Relaxed structures: amorphous SiO2/HfO2 with an oxide layer of 50% Li and 50% Tc

Each slab has the added oxide between SiO2 below and HfO2 above. Learned potentials melted, quenched and relaxed it. DFT then relaxed only its middle, for up to 12 steps.

A slab (Hf24Li4O112Si24Tc4), relaxed in r2SCAN:
168
Lattice="10.5 0 0 0 10.5 0 0 0 30" pbc="T T F"
O 2.17 0.05 5.321
O 4.675 0.869 5.346
O 9.89 1.242 5.28
O 7.197 1.579 5.523
O 4.207 8.718 5.682
O 5.341 3.475 5.801
Si 0.76 0.581 5.973
Si 3.661 10.243 5.951
Si 5.706 1.906 6.066
O 4.379 6.017 6.06
O 2.787 3.875 6.162
Si 8.631 1.666 6.273
Si 4.265 4.461 6.515
Si 4.683 7.5 6.673
O 0.191 9.733 6.68
O 0.354 4.46 6.831
O 1.183 1.843 6.899
O 8.65 3.185 6.862
O 6.298 7.531 6.934
Si 1.56 3.396 7.11
O 8.454 5.859 7.237
O 8.646 0.603 7.516
Si 9.352 4.511 7.466
O 3.704 10.429 7.576
O 5.608 1.663 7.683
Si 7.62 7.162 7.821
O 8.622 8.437 7.818
Si 9.533 9.768 7.823
O 3.813 7.754 8.029
O 4.452 4.374 8.139
Si 4.726 0.668 8.606
O 2.054 3.38 8.655
O 9.582 4.357 9.062
Si 3.239 4.329 9.219
O 10.269 10.005 9.225
O 2.576 5.797 9.273
O 7.129 6.825 9.339
O 5.643 10.053 9.352
Si 3.356 7.2 9.461
O 3.824 1.401 9.731
O 0.066 6.726 9.991
O 2.282 8.159 10.21
Si 10.07 5.209 10.337
O 4.646 6.892 10.359
O 3.843 3.979 10.671
Si 6.228 6.923 10.699
Si 0.086 10.409 10.751
O 1.627 0.424 10.875
Si 0.935 7.672 10.999
Si 5.821 9.916 10.979
Si 3.178 0.78 11.098
O 0.74 4.457 11.223
O 9.476 0.949 11.288
O 6.417 8.437 11.336
O 6.823 0.592 11.421
O 8.926 5.42 11.418
O 0.1 8.96 11.524
O 7.725 3.073 11.641
O 4.28 10.157 11.566
O 6.491 5.631 11.66
Si 8.07 1.495 12.018
O 3.133 1.966 12.225
Si 3.586 3.511 12.169
Si 7.735 4.639 12.18
O 1.359 6.773 12.297
Si 1.206 5.193 12.605
O 2.613 4.49 12.999
O 4.988 3.471 13.067
O 8.202 1.233 13.562
O 7.963 4.704 13.757
O 0.196 5.029 13.871
Li 9.182 10.271 14.138
O 5.29 0.757 14.225
O 0.664 10.21 14.369
Tc 5.086 2.376 14.541
O 5.444 6.659 14.603
Li 6.779 5.124 15.079
Li 7.991 1.558 15.34
O 6.43 2.973 15.366
Tc 9.668 4.701 15.38
O 3.699 2.601 15.503
O 9.275 3.077 15.559
O 2.825 10.061 15.923
O 8.894 10.301 15.92
O 8.451 5.688 16.022
Tc 1.157 10.201 15.997
O 3.197 6.751 16.115
Tc 4.873 6.769 16.2
O 0.391 4.921 16.58
O 0.841 1.265 16.727
O 5.571 5.238 16.812
O 5.511 8.264 16.814
O 0.569 8.751 16.822
O 7.046 1.098 17.243
Li 3.167 3.321 17.212
Si 8.25 0.004 17.334
O 7.596 9.39 18.342
O 9.471 0.314 18.453
O 1.869 3.257 18.545
O 4.522 3.194 18.561
O 1.865 6.646 18.62
O 7.05 3.341 18.708
O 9.857 3.259 18.725
O 4.561 6.735 18.68
O 7.063 6.685 18.722
O 9.869 6.679 18.729
O 1.695 10.209 18.741
Hf 5.867 1.619 18.849
O 4.812 10.254 18.783
Hf 0.651 1.565 18.943
Hf 0.76 8.295 18.903
Hf 0.615 4.967 18.985
Hf 5.943 5.002 19.017
Hf 5.886 8.39 19.018
O 7.339 1.325 20.206
Hf 3.244 3.212 20.203
Hf 8.483 3.206 20.182
Hf 3.232 6.687 20.203
Hf 8.471 6.722 20.196
Hf 8.507 10.146 20.233
Hf 3.263 10.232 20.171
O 2.125 1.505 20.397
O 2.09 4.939 20.441
O 2.153 8.429 20.398
O 7.389 4.981 20.512
O 9.93 8.589 20.5
O 4.642 1.55 20.632
O 4.649 4.945 20.617
O 9.899 4.962 20.648
O 7.308 8.479 20.574
O 9.908 1.445 20.653
O 4.624 8.449 20.654
O 3.514 3.222 22.312
O 8.765 3.216 22.308
O 3.507 6.731 22.316
O 8.759 6.726 22.309
O 3.505 10.229 22.313
O 8.755 10.226 22.306
O 0.792 3.223 22.5
O 6.042 3.224 22.5
O 0.785 6.725 22.507
O 6.034 6.727 22.51
O 0.783 10.227 22.507
O 6.033 10.225 22.508
Hf 4.921 1.476 22.795
Hf 10.171 1.475 22.792
Hf 4.925 4.973 22.796
Hf 10.176 4.971 22.791
Hf 4.918 8.477 22.801
Hf 10.17 8.476 22.793
Hf 2.258 3.224 23.894
Hf 7.509 3.221 23.891
Hf 2.256 6.726 23.898
Hf 7.509 6.724 23.893
Hf 2.254 10.227 23.897
Hf 7.506 10.224 23.893
O 1.107 1.479 24.322
O 3.549 1.476 24.269
O 6.359 1.477 24.321
O 8.799 1.47 24.266
O 1.112 4.973 24.32
O 3.553 4.975 24.265
O 6.364 4.972 24.321
O 8.804 4.97 24.259
O 1.107 8.476 24.32
O 3.547 8.481 24.273
O 6.359 8.475 24.323
O 8.8 8.476 24.264

A slab (Hf24Li4O112Si24Tc4), relaxed in r2SCAN:
168
Lattice="10.5 0 0 0 10.5 0 0 0 30" pbc="T T F"
O 2.688 8.373 5.318
O 8.114 7.74 5.415
O 5.634 8.903 5.358
O 0.233 7.231 5.64
O 8.917 5.226 5.651
O 9.83 2.774 5.863
O 2.514 5.866 5.988
Si 4.132 8.754 6.02
O 1.936 1.716 6.139
O 7.098 3.295 6.067
Si 9.237 6.753 6.078
Si 1.753 7.309 6.166
Si 7.04 8.724 6.162
O 4.581 2.198 6.328
O 4.945 4.82 6.309
Si 8.638 3.799 6.364
O 7.721 10.191 6.381
O 3.812 10.216 6.628
O 10.269 0.332 6.734
Si 0.407 1.832 6.69
Si 5.612 3.394 6.732
Si 3.354 1.25 6.84
Si 3.883 5.871 6.883
O 4.424 7.41 6.908
Si 8.854 0.055 7.494
O 9.16 6.843 7.701
O 6.888 8.104 7.684
O 1.863 7.658 7.785
O 8.757 3.938 7.991
O 0.353 2.418 8.228
O 8.46 1.379 8.344
O 5.71 3.415 8.336
O 3.043 1.366 8.408
O 3.432 5.638 8.438
O 9.001 9.326 8.538
Si 8.254 7.881 8.556
Si 9.342 2.672 8.822
Si 2.546 6.866 9.063
O 3.383 7.959 9.838
Si 2.991 1.971 9.94
Si 5.612 3.107 9.907
O 1.534 6.054 10.007
O 7.81 7.44 10.024
O 6.016 1.56 10.249
O 4.02 3.22 10.188
O 9.5 2.899 10.403
O 5.268 9.495 10.426
O 1.579 2.432 10.507
O 3.561 0.787 10.911
O 6.551 4.027 10.885
Si 5.15 0.469 11.071
Si 4.305 8.345 11.058
Si 0.327 2.979 11.37
O 5.448 7.283 11.526
Si 7.082 7.483 11.46
Si 1.527 5.806 11.63
O 0.532 4.509 11.835
O 0.881 7.288 12.051
O 7.559 6.143 12.203
O 7.528 8.843 12.238
Si 6.908 4.68 12.338
O 2.9 5.617 12.392
O 3.307 8.55 12.359
O 7.742 1.495 12.507
O 5.547 0.261 12.622
O 0.147 1.956 12.615
O 1.205 9.972 12.582
Si 1.684 8.44 12.857
O 3.534 2.382 12.993
O 5.377 4.802 13.015
Tc 7.591 10.489 13.155
Li 4.097 6.733 13.311
Si 0.374 0.587 13.445
O 7.833 3.972 13.43
Li 3.849 0.238 13.634
O 9.386 10.342 13.604
Tc 4.207 3.65 13.871
O 1.465 8.054 14.407
O 9.648 5.557 14.672
O 7.024 0.014 14.777
O 3.013 4.377 14.844
O 4.356 8.119 14.806
O 1.024 0.783 14.881
O 5.345 3.006 14.878
Si 8.354 4.601 14.895
O 7.157 5.494 15.542
Hf 0.235 6.931 15.546
O 3.616 0.034 15.573
O 8.662 3.358 15.864
Li 10.296 9.957 15.927
O 9.388 8.221 16.171
Tc 4.575 9.118 16.2
O 8.818 0.461 16.545
O 6.18 8.116 16.451
O 1.406 5.841 16.646
Hf 2.026 1.024 16.802
O 3.652 2.514 17.011
Hf 2.881 4.553 17.03
O 5.746 10.442 17.013
O 4.446 5.638 17.146
Hf 7.819 9.271 17.055
O 0.666 2.386 17.208
Hf 6.418 6.051 17.27
O 1.03 9.833 17.342
Hf 9.162 2.269 17.396
O 3.632 8.527 17.443
Hf 5.359 1.72 18.246
O 7.652 7.31 18.316
O 7.349 1.818 18.504
O 6.731 4.559 18.492
O 2.335 0.87 18.803
O 8.337 9.712 18.842
O 2.35 4.224 18.901
O 9.411 3.559 19.073
Li 0.745 2.781 19.406
Hf 0.734 9.842 19.358
O 5.09 0.356 19.585
O 4.364 2.748 19.747
O 10.055 0.914 19.766
O 10.284 8.201 19.984
Hf 7.852 4.181 20.05
Hf 8.359 7.9 20.194
Hf 8.133 0.726 20.278
O 4.667 5.136 20.387
Hf 3.398 0.893 20.478
Tc 3.205 4.325 20.5
O 7.678 6.037 20.825
O 2.106 9.807 20.829
O 2.111 5.629 20.888
O 7.312 2.489 20.951
O 2.232 2.657 20.968
O 7.386 9.502 20.997
O 3.371 0.77 22.573
O 8.62 0.772 22.572
O 3.366 4.28 22.57
O 8.617 4.272 22.572
O 3.372 7.772 22.57
O 8.621 7.775 22.569
O 0.844 0.774 22.767
O 6.094 0.772 22.764
O 0.841 4.273 22.767
O 6.091 4.273 22.766
O 0.847 7.775 22.762
O 6.096 7.774 22.769
Hf 1.957 2.524 23.056
Hf 7.208 2.523 23.056
Hf 1.96 6.024 23.054
Hf 7.208 6.024 23.055
Hf 1.963 9.524 23.056
Hf 7.213 9.524 23.057
Hf 4.628 0.771 24.154
Hf 9.875 0.771 24.155
Hf 4.62 4.274 24.154
Hf 9.871 4.272 24.156
Hf 4.625 7.773 24.156
Hf 9.878 7.773 24.151
O 3.331 2.529 24.525
O 8.58 2.524 24.529
O 3.328 6.026 24.53
O 8.581 6.026 24.526
O 3.336 9.522 24.53
O 8.587 9.525 24.529
O 0.521 2.522 24.583
O 5.771 2.522 24.579
O 0.521 6.024 24.577
O 5.77 6.022 24.58
O 0.528 9.522 24.579
O 5.777 9.525 24.581

A slab (Hf24Li4O112Si24Tc4), relaxed in r2SCAN:
168
Lattice="10.5 0 0 0 10.5 0 0 0 30" pbc="T T F"
O 8.064 9.692 5.236
O 6.904 7.275 5.477
O 8.141 2.042 5.677
O 1.685 6.778 5.747
O 1.143 9.414 5.74
O 9.667 7.594 5.751
O 4.306 6.373 5.873
Si 8.178 8.204 5.941
O 1.596 1.596 6.054
O 2.412 4.269 6.115
Si 8.206 0.493 6.23
Si 0.683 7.931 6.274
O 10.346 3.455 6.429
Si 2.838 5.842 6.4
Si 5.647 7.048 6.529
Si 0.858 0.258 6.622
O 9.749 0.4 6.745
Si 1.409 3.101 6.688
Si 8.802 3.103 6.753
O 8.108 4.556 6.928
O 6.993 0.261 7.325
O 5.395 8.51 7.258
O 7.948 8.412 7.561
O 6.148 6.028 7.677
O 0.767 7.976 7.905
O 2.857 6.079 7.994
Si 6.639 9.309 7.994
O 1.36 10.481 8.145
O 8.52 2.298 8.15
Si 7.375 5.182 8.246
O 1.627 2.932 8.274
Si 0.899 9.18 8.996
O 6.852 3.969 9.18
O 8.271 6.138 9.181
Si 7.687 2.632 9.494
Si 2.92 5.797 9.603
O 9.914 9.284 9.618
O 6.454 9.387 9.602
O 6.753 1.38 9.785
Si 2.131 3.055 9.799
O 3.256 4.216 9.799
O 1.928 9.02 10.224
O 1.429 6.033 10.268
O 2.754 1.788 10.615
O 0.79 3.558 10.588
O 3.902 6.635 10.563
Si 6.881 0.046 10.663
Si 8.263 6.284 10.788
O 8.405 3.059 10.895
Si 9.332 9.088 11.106
Si 0.575 5.032 11.208
O 9.598 5.586 11.31
O 8.327 7.817 11.255
O 8.361 10.358 11.304
O 7.119 5.403 11.524
Si 1.702 9.067 11.845
O 6.026 2.996 11.945
Si 7.398 3.853 11.943
O 5.969 0.243 11.975
O 0.082 8.966 12.125
Si 2.774 1.504 12.24
Si 3.76 6.784 12.227
O 2.149 0.022 12.44
O 2.462 7.814 12.485
Si 5.737 1.644 12.794
O 0.82 4.967 12.824
O 3.296 5.275 12.797
O 2.051 2.767 12.926
O 5.03 7.344 12.913
O 4.169 1.535 13.079
O 8.137 3.834 13.389
Si 2.183 4.304 13.461
Li 9.653 4.981 13.783
O 9.385 1.232 13.916
Li 6.149 8.254 13.901
O 6.712 1.761 14.092
O 5.486 4.67 14.165
Tc 8.473 2.367 14.705
O 9.989 6.685 14.741
O 2.056 4.221 15.054
O 9.669 3.587 15.255
O 6.674 9.648 15.306
O 6.369 6.906 15.495
Tc 5.757 5.328 15.674
O 0.633 1.559 16.114
O 1.046 8.451 16.084
O 8.098 1.746 16.252
Tc 10.427 7.083 16.33
O 6.944 4.325 16.432
O 4.343 9.008 16.543
Hf 1.026 3.401 16.569
O 4.242 5.226 16.577
Tc 5.768 9.862 16.726
O 0.365 5.484 16.908
O 5.452 1.07 17.026
O 8.958 7.689 16.953
Hf 1.135 10.378 16.977
O 2.876 0.733 17.085
Li 6.719 2.617 17.358
O 9.645 10.337 17.678
O 2.542 3.411 17.988
O 6.627 9.353 18.154
O 10.479 3.062 18.428
Hf 3.792 1.713 18.468
O 0.489 7.447 18.487
O 5.177 3.298 18.6
O 5.309 6.536 18.601
Hf 4.102 5.017 18.704
Hf 9.355 1.387 19.013
O 7.62 2.259 19.018
O 1.193 10.271 19
Hf 9.449 8.73 19.066
O 4.234 10.422 19.408
O 8.146 7.363 19.465
Li 9.151 5.584 19.562
O 2.452 5.244 19.789
O 8.313 10.294 19.947
Hf 1.2 3.402 20.064
O 2.634 1.874 20.162
O 7.625 4.931 20.193
Hf 6.47 6.652 20.188
Hf 6.279 10.244 20.197
Hf 6.482 3.365 20.265
Hf 1.341 6.907 20.255
O 2.734 8.269 20.483
Hf 2.469 10.191 20.478
O 10.384 1.809 20.679
O 5.097 4.945 20.656
O 0.103 5.084 20.68
O 5.568 1.549 20.781
O 10.439 8.425 20.776
O 5.636 8.494 20.772
O 1.259 3.289 22.358
O 6.514 3.286 22.366
O 1.263 6.785 22.358
O 6.514 6.779 22.363
O 1.259 10.282 22.357
O 6.508 10.289 22.365
O 9.229 10.285 22.549
O 3.984 3.285 22.551
O 9.235 3.289 22.562
O 3.987 6.785 22.559
O 9.235 6.789 22.555
O 3.983 10.288 22.56
Hf 5.099 1.537 22.849
Hf 10.344 1.535 22.838
Hf 5.101 5.034 22.846
Hf 10.35 5.039 22.843
Hf 5.097 8.537 22.846
Hf 10.348 8.539 22.84
Hf 2.511 3.285 23.942
Hf 2.511 6.784 23.946
Hf 7.764 6.785 23.948
Hf 2.508 10.285 23.945
Hf 7.762 10.285 23.947
Hf 7.762 3.286 23.953
O 1.212 1.535 24.311
O 6.465 1.54 24.325
O 1.213 5.04 24.32
O 6.465 5.035 24.324
O 1.216 8.537 24.315
O 6.468 8.535 24.316
O 3.653 1.54 24.37
O 8.907 1.531 24.366
O 3.655 5.031 24.365
O 8.909 5.04 24.371
O 3.657 8.535 24.37
O 8.91 8.538 24.368

A slab (Hf24Li4O112Si24Tc4), relaxed in r2SCAN:
168
Lattice="10.5 0 0 0 10.5 0 0 0 30" pbc="T T F"
O 3.106 8.949 5.201
O 0.48 10.253 5.23
O 5.95 8.423 5.352
O 4.925 0.256 5.682
O 8.492 9.428 5.789
O 8.967 1.576 5.93
Si 4.584 9.181 5.879
Si 1.683 9.349 5.924
O 7.892 6.78 6.027
Si 9.61 0.079 6.108
Si 7.364 8.308 6.196
O 0.907 7.991 6.317
O 6.48 2.259 6.445
O 8.209 4.13 6.621
O 10.202 5.732 6.74
Si 5.309 1.259 6.886
Si 8.014 2.541 6.853
Si 8.597 5.654 6.971
O 2.145 10.183 7.236
O 3.987 2.076 7.254
Si 0.682 6.831 7.396
O 4.511 8.769 7.473
O 10.131 0.107 7.666
O 2.105 6.207 7.767
O 7.072 8.589 7.78
O 5.833 0.377 8.148
Si 1.116 0.447 8.229
O 1.533 2.036 8.214
O 8.243 2.182 8.424
Si 5.747 9.278 8.418
Si 3.064 2.583 8.452
O 3.358 4.165 8.52
O 8.265 6.064 8.521
O 0.012 7.313 8.8
Si 2.675 5.5 9.087
Si 9.123 6.931 9.582
O 1.158 10.357 9.696
O 3.567 1.966 9.856
O 6.218 2.144 10.003
Si 7.81 2.159 9.995
O 3.872 6.167 9.969
O 5.656 8.861 9.96
O 8.172 8.104 10.099
O 1.479 5.528 10.201
Si 4.839 2.323 10.805
O 8.354 3.494 10.799
O 6.259 6.35 10.762
Si 6.705 7.91 10.763
O 8.317 0.86 10.86
O 9.735 6.345 10.999
O 4.844 3.925 11.059
Si 4.856 5.551 11.143
Si 0.83 6.673 11.17
O 1.101 8.247 11.179
Si 1.161 9.886 11.224
O 2.511 10.382 11.871
O 10.461 0.096 12.025
O 4.79 1.196 11.967
Si 9.014 0.732 12.348
O 6.935 8.416 12.272
Si 8.488 3.71 12.419
O 2.257 3.492 12.575
Si 3.84 0.077 12.732
O 4.505 5.845 12.673
O 1.404 6.251 12.69
O 10.079 4.26 12.793
O 4.479 9.061 12.793
O 8.809 2.224 12.987
O 7.513 4.759 13.087
Tc 1.229 4.569 13.326
Li 7.961 6.709 13.398
Si 5.859 8.603 13.506
O 8.498 10.35 13.594
O 3.58 0.64 14.194
O 5.247 3.237 14.167
Hf 5.515 5.13 14.315
O 6.155 7.288 14.361
O 6.183 9.888 14.444
O 9.388 6.458 14.744
Si 7.606 0.036 14.945
O 1.481 4.484 14.957
O 0.858 9.262 14.996
Hf 4.923 1.617 15.282
O 7.099 1.494 15.453
O 4.379 5.716 15.798
O 7.07 5.313 15.889
Tc 8.785 5.607 16.132
Li 5.732 7.271 16.25
O 9.602 4.143 16.304
O 8.125 9.923 16.331
O 1.894 7.074 16.445
O 3.87 2.623 16.5
Tc 1.381 8.766 16.517
O 2.752 9.71 17.024
O 5.237 0.403 17.056
O 8.992 6.546 17.52
Hf 7.248 0.789 17.617
Hf 3.503 6.16 17.575
O 0.141 8.983 17.622
O 4.627 7.809 17.749
O 6.611 2.755 17.857
Hf 4.562 2.69 18.344
O 3.891 4.484 18.526
Hf 4.351 9.666 18.561
O 8.63 1.427 18.981
O 3.458 1.097 19.077
O 2.279 6.519 19.134
O 6.519 5.483 19.236
O 6.244 10.284 19.179
O 9.434 4.39 19.472
Hf 7.637 3.466 19.654
O 2.752 9.139 19.943
Li 0.857 3.845 19.961
O 5.707 2.586 20.177
O 0.967 2.008 20.436
O 10.48 7.617 20.411
O 5.251 7.696 20.37
Tc 6.17 6.314 20.746
Hf 1.868 7.344 20.744
Hf 2.456 0.568 20.776
Hf 9.66 1.15 20.82
Hf 9.501 5.893 20.798
Hf 6.328 0.868 20.937
O 7.771 7.252 20.934
O 8.049 2.31 21.234
Li 9.095 8.681 21.155
O 0.874 5.306 21.313
O 4.844 5.257 21.3
O 8.076 10.246 21.327
O 4.458 0.083 21.357
O 7.709 4.863 21.35
O 0.692 10.169 21.354
O 2.639 1.065 22.965
O 6.14 1.064 22.968
O 9.64 1.065 22.968
O 2.641 6.317 22.974
O 6.14 6.312 22.971
O 9.643 6.317 22.971
O 2.643 3.789 23.163
O 6.142 3.786 23.165
O 9.643 3.789 23.168
O 2.643 9.037 23.166
O 6.143 9.036 23.162
O 9.641 9.037 23.165
Hf 0.891 10.152 23.449
Hf 4.394 10.15 23.448
Hf 0.892 4.904 23.455
Hf 4.393 4.903 23.453
Hf 7.893 4.901 23.453
Hf 7.893 10.152 23.451
Hf 2.642 2.314 24.55
Hf 6.141 2.314 24.554
Hf 9.642 2.314 24.554
Hf 2.641 7.566 24.558
Hf 6.142 7.565 24.555
Hf 9.641 7.565 24.555
O 0.892 1.019 24.921
O 4.392 1.018 24.919
O 7.893 1.018 24.925
O 0.891 6.27 24.929
O 4.393 6.269 24.927
O 7.892 6.269 24.924
O 0.895 3.459 24.978
O 4.392 3.46 24.978
O 7.891 3.459 24.98
O 0.891 8.713 24.978
O 4.393 8.711 24.979
O 7.89 8.71 24.979

A slab (Hf24Li4O112Si24Tc4), relaxed in r2SCAN:
168
Lattice="10.5 0 0 0 10.5 0 0 0 30" pbc="T T F"
O 5.563 3.87 5.249
O 8.309 4.967 5.263
O 2.836 3.386 5.483
O 0.028 6.51 5.522
O 0.514 9.245 5.638
O 0.252 3.848 5.746
O 1.137 1.319 5.94
Si 7.028 4.199 5.95
Si 9.777 5.136 5.984
O 6.629 0.207 6.143
Si 4.324 3.213 6.125
O 9.182 0.542 6.162
O 7.637 2.713 6.159
Si 1.472 2.885 6.219
O 4.456 1.588 6.253
O 4.326 9.26 6.302
Si 0.607 7.782 6.352
Si 0.201 0.11 6.473
Si 5.103 0.162 6.695
Si 7.81 1.194 6.658
O 2.194 7.564 6.67
O 6.644 5.121 7.245
Si 3.623 8.075 7.241
O 4.365 4.037 7.547
O 4.559 6.758 7.455
O 9.522 5.233 7.572
O 10.154 7.907 7.676
O 1.792 2.909 7.811
Si 5.218 5.362 8.014
O 0.399 10.289 8.095
O 5.194 0.178 8.303
O 7.838 1.337 8.26
O 10.096 2.31 8.651
O 3.38 8.829 8.667
Si 10.381 8.952 8.908
Si 0.933 3.064 9.123
Si 9.49 4.926 9.153
O 0.571 4.613 9.333
Li 6.868 0.269 9.429
Si 4.458 9.716 9.44
Si 8.63 2.143 9.521
O 8.409 3.779 9.555
O 5.332 5.396 9.59
O 8.969 8.683 9.761
O 5.662 8.779 10.044
O 9.298 5.986 10.349
O 0.684 9.484 10.319
O 7.145 1.847 10.445
O 1.762 2.788 10.497
O 9.498 1.22 10.619
O 3.826 0.029 10.663
Si 5.011 5.134 11.154
Si 10.413 0.097 11.28
O 3.49 4.651 11.387
Si 8.952 8.348 11.41
Si 5.857 8.107 11.557
Si 2.077 3.902 11.676
O 6.015 3.994 11.705
Si 6.585 2.446 11.849
O 5.195 6.647 11.783
O 7.433 7.97 11.803
O 0.965 5.051 11.889
Si 9.98 5.792 11.895
O 10.097 7.43 12.08
O 9.249 9.792 12.147
Si 4.415 0.171 12.193
O 5.317 1.479 12.221
O 0.847 0.76 12.389
O 5.201 9.264 12.52
O 7.631 2.34 13.034
O 2.258 2.934 12.993
O 9.07 5.155 12.971
O 3.242 0.404 13.265
Li 8.443 0.74 13.305
Si 1.948 1.387 13.371
Li 7.909 4.058 13.549
O 6.037 4.46 14.432
O 1.417 1.3 14.893
O 4.296 7.461 14.861
O 8.122 0.601 15.348
O 4.828 2.135 15.619
Tc 5.361 3.816 15.826
O 10.226 7.621 15.886
O 1.806 5.969 15.987
O 5.674 9.484 16.245
O 4.051 4.745 16.299
Tc 5.088 7.822 16.283
O 6.385 6.771 16.463
Hf 1.405 0.897 16.783
O 10.099 10.313 16.755
Tc 0.526 6.549 16.878
O 3.035 10.268 16.872
Tc 8.616 0.816 16.957
O 9.471 2.341 17.13
O 6.536 3.804 17.105
Hf 4.851 0.725 17.178
O 9.863 5.265 17.194
O 6.868 1.141 17.492
O 2.235 2.489 17.534
O 4.002 7.654 17.666
O 1.148 7.604 18.242
O 4.728 2.195 18.629
O 8.531 10.347 18.633
O 1.248 4.999 18.837
O 1.263 10.314 18.779
Hf 9.766 3.944 18.931
Hf 2.844 9.034 18.885
O 4.589 10.076 18.874
O 7.961 5.066 18.975
Hf 2.805 3.552 19.146
O 4.567 4.74 19.056
Li 9.961 9.153 19.187
Hf 6.421 3.609 19.299
O 8.329 2.61 19.501
O 0.585 2.585 19.634
O 6.27 7.275 20.131
O 2.912 7.408 20.17
O 9.782 7.383 20.176
Hf 7.961 0.791 20.383
Hf 4.675 0.902 20.427
Hf 4.622 6.207 20.433
Hf 1.078 6.293 20.367
Hf 8.025 6.389 20.448
Hf 1.178 0.926 20.465
O 2.956 2.103 20.531
O 6.255 2.134 20.662
O 9.901 4.886 20.804
O 2.851 10.054 20.815
O 2.762 4.916 20.917
O 6.332 4.854 20.946
O 6.369 10.155 20.908
O 9.849 10.468 20.889
O 1.089 0.818 22.524
O 4.594 0.816 22.524
O 8.092 0.82 22.525
O 1.098 6.068 22.538
O 4.597 6.067 22.538
O 8.099 6.073 22.544
O 1.093 3.542 22.729
O 4.596 3.541 22.726
O 8.095 3.545 22.733
O 1.097 8.789 22.721
O 4.595 8.786 22.722
O 8.096 8.791 22.73
Hf 2.845 4.656 23.018
Hf 6.345 4.659 23.023
Hf 9.846 4.659 23.025
Hf 2.846 9.905 23.004
Hf 6.345 9.904 23.008
Hf 9.847 9.907 23.006
Hf 1.092 2.066 24.112
Hf 4.593 2.066 24.111
Hf 8.092 2.067 24.114
Hf 1.099 7.322 24.119
Hf 4.596 7.32 24.12
Hf 8.098 7.323 24.126
O 2.844 0.773 24.476
O 6.342 0.772 24.481
O 9.841 0.772 24.481
O 2.843 3.214 24.542
O 6.342 3.214 24.545
O 9.843 3.213 24.547
O 2.849 6.025 24.493
O 6.346 6.025 24.498
O 9.853 6.026 24.501
O 2.847 8.47 24.54
O 6.344 8.468 24.542
O 9.85 8.469 24.54
